Relaxed surfaces of LaNaC2N4 (I422)

Miller indices refer to the conventional cell with roughly a = 5.7 Å, c = 6.5 Å. A slab's termination, or an adsorbate's site, needn't be the most stable one. Unless it was free, the lattice is the bulk crystal's, which may come from another functional.

A (101) slab (12 C, 6 La, 24 N and 6 Na atoms), relaxed in r2SCAN:
48
Lattice="5.6742 0 0 0 8.5176 0 0 0 28.3354" pbc="T T F"
Na 0.077 2.255 7.851
N 4.061 4.013 8.156
N 0.928 0.129 8.366
C 2.945 3.72 8.559
C 0.029 7.991 8.872
N 1.833 3.398 9.005
N 4.804 7.342 9.426
La 5.6 4.817 9.898
La 2.81 0.338 9.954
N 4.711 2.217 10.364
N 1.888 6.556 10.474
C 5.651 1.715 10.971
C 2.786 5.952 11.048
N 0.914 1.21 11.593
N 3.68 5.357 11.646
Na 2.842 2.848 12.022
Na 5.651 7.085 12.098
N 3.711 0.308 12.463
N 0.848 4.597 12.46
C 5.649 4.023 13.1
C 2.819 8.282 13.109
N 4.774 3.447 13.743
N 1.928 7.733 13.749
La 5.656 0.985 14.155
La 2.819 5.189 14.181
N 1.937 2.727 14.592
N 4.765 6.959 14.587
C 2.812 2.151 15.235
C 5.656 6.41 15.226
N 3.685 1.577 15.876
N 0.874 5.866 15.872
Na 2.814 7.607 16.237
Na 0.005 3.326 16.313
N 0.843 0.817 16.69
N 3.751 4.964 16.743
C 5.623 0.222 17.287
C 2.814 4.459 17.364
N 4.725 8.135 17.862
N 1.873 3.957 17.972
La 2.763 1.357 18.438
La 5.647 5.835 18.381
N 1.967 7.349 18.91
N 4.67 2.776 19.33
C 2.867 6.701 19.463
C 0.108 2.453 19.776
N 3.765 6.045 19.969
N 1.224 2.161 20.179
Na 2.914 3.919 20.484

A (101) slab (6 C, 3 La, 12 N and 3 Na atoms), relaxed in r2SCAN with the first 10 atoms held:
24
Lattice="5.1173 0 0 1.9714 4.7223 0 0 0 27.9248" pbc="T T F"
N 3.733 0.121 11.641
Na 1.174 0.782 12.052
N 2.771 2.889 12.462
C 3.733 2.487 13.11
N 4.696 2.085 13.757
La 6.292 4.191 14.168
N 1.762 0.131 14.578
C 1.762 1.174 15.226
N 1.762 2.217 15.873
Na 4.32 2.878 16.284
Na 5.308 3.67 7.939
N 4.594 1.008 8.264
C 0.482 0.459 8.701
N 3.46 4.631 9.172
La 3.217 2.144 10.102
N 5.797 2.801 10.277
C 5.754 3.83 10.959
N 4.027 0.302 16.51
C 6.973 4.627 17.167
N 2.824 4.219 17.779
La 2.329 1.551 18.487
N 5.048 2.322 18.782
C 5.028 3.421 19.364
N 5 4.512 19.896

A (112) slab (10 C, 5 La, 20 N and 5 Na atoms), relaxed in r2SCAN:
40
Lattice="5.1173 0 0 0 8.0245 0 0 0 27.1251" pbc="T T F"
N 2.603 6.098 7.963
N 3.746 0.745 8.53
C 3.688 1.979 8.637
Na 1.421 4.16 8.558
C 3.663 6.031 8.557
La 1.214 7.93 8.709
N 3.629 3.188 8.772
N 4.721 5.975 9.205
N 0.834 1.979 10.273
La 4.341 4.007 11.026
Na 4.306 0.035 11.09
C 1.781 1.989 11.057
N 1.762 4.783 11.107
C 1.745 6.003 11.092
N 1.727 7.235 11.075
N 2.726 1.99 11.837
N 3.954 6.048 12.788
La 2.349 0.01 13.563
N 4.908 0.792 13.563
C 4.908 2.022 13.563
N 4.908 3.247 13.563
Na 2.349 4.011 13.563
C 4.908 6.045 13.563
N 0.744 6.048 14.337
N 1.972 1.99 15.288
Na 0.391 0.035 16.035
N 2.936 4.783 16.018
C 2.953 6.003 16.033
C 2.917 1.989 16.069
La 0.357 4.007 16.1
N 2.971 7.235 16.05
N 3.864 1.979 16.852
N 5.094 5.975 17.92
N 1.069 3.188 18.353
La 3.484 7.93 18.416
C 1.01 1.979 18.488
N 0.951 0.745 18.595
Na 3.277 4.16 18.567
C 1.035 6.031 18.568
N 2.095 6.098 19.162

A (001) slab (8 C, 4 La, 16 N and 4 Na atoms), relaxed in r2SCAN:
32
Lattice="5.6742 0 0 0 5.6742 0 0 0 28.3448" pbc="T T F"
C 2.837 0 8.093
N 2.096 0.983 8.13
N 3.578 4.692 8.13
Na 0 0 9.084
La 2.837 2.837 9.503
C 2.837 0 11.008
N 3.71 0.864 11.013
N 0.87 1.973 11.006
C 0 2.837 11.011
N 4.804 3.701 11.006
N 1.964 4.81 11.013
La 0 0 12.551
Na 2.837 2.837 12.648
C 2.837 0 14.175
N 1.969 0.868 14.175
N 4.806 1.969 14.169
C 0 2.837 14.17
N 0.868 3.706 14.169
N 3.705 4.806 14.175
Na 0 0 15.697
La 2.837 2.837 15.794
C 2.837 0 17.334
N 3.707 0.864 17.338
N 0.873 1.973 17.332
C 0 2.837 17.337
N 4.801 3.701 17.332
N 1.967 4.81 17.338
La 0 0 18.841
Na 2.837 2.837 19.261
N 4.934 1.855 20.215
N 0.741 3.82 20.215
C 0 2.837 20.252

A (100) slab (8 C, 4 La, 16 N and 4 Na atoms), relaxed in r2SCAN with the first 16 atoms held:
32
Lattice="5.6742 0 0 0 6.3524 0 0 0 25.8872" pbc="T T F"
N 0.868 1.588 10.657
N 4.806 4.764 10.657
Na 2.837 0 11.525
C 0 1.588 11.525
La 2.837 3.176 11.525
C 0 4.764 11.525
N 4.806 1.588 12.393
N 0.868 4.764 12.393
N 1.969 1.588 13.494
N 3.705 4.764 13.494
La 0 0 14.362
C 2.837 1.588 14.362
Na 0 3.176 14.362
C 2.837 4.764 14.362
N 3.705 1.588 15.23
N 1.969 4.764 15.23
N 1.722 1.491 7.9
N 3.952 4.861 7.9
C 2.719 1.575 8.588
C 2.955 4.777 8.588
La 0 0 8.781
Na 0 3.176 8.783
N 3.711 1.649 9.348
N 1.963 4.703 9.348
N 0.874 1.527 16.539
N 4.8 4.825 16.539
Na 2.837 0 17.104
La 2.837 3.176 17.106
C 5.556 1.601 17.299
C 0.118 4.751 17.299
N 4.559 1.685 17.987
N 1.115 4.667 17.987
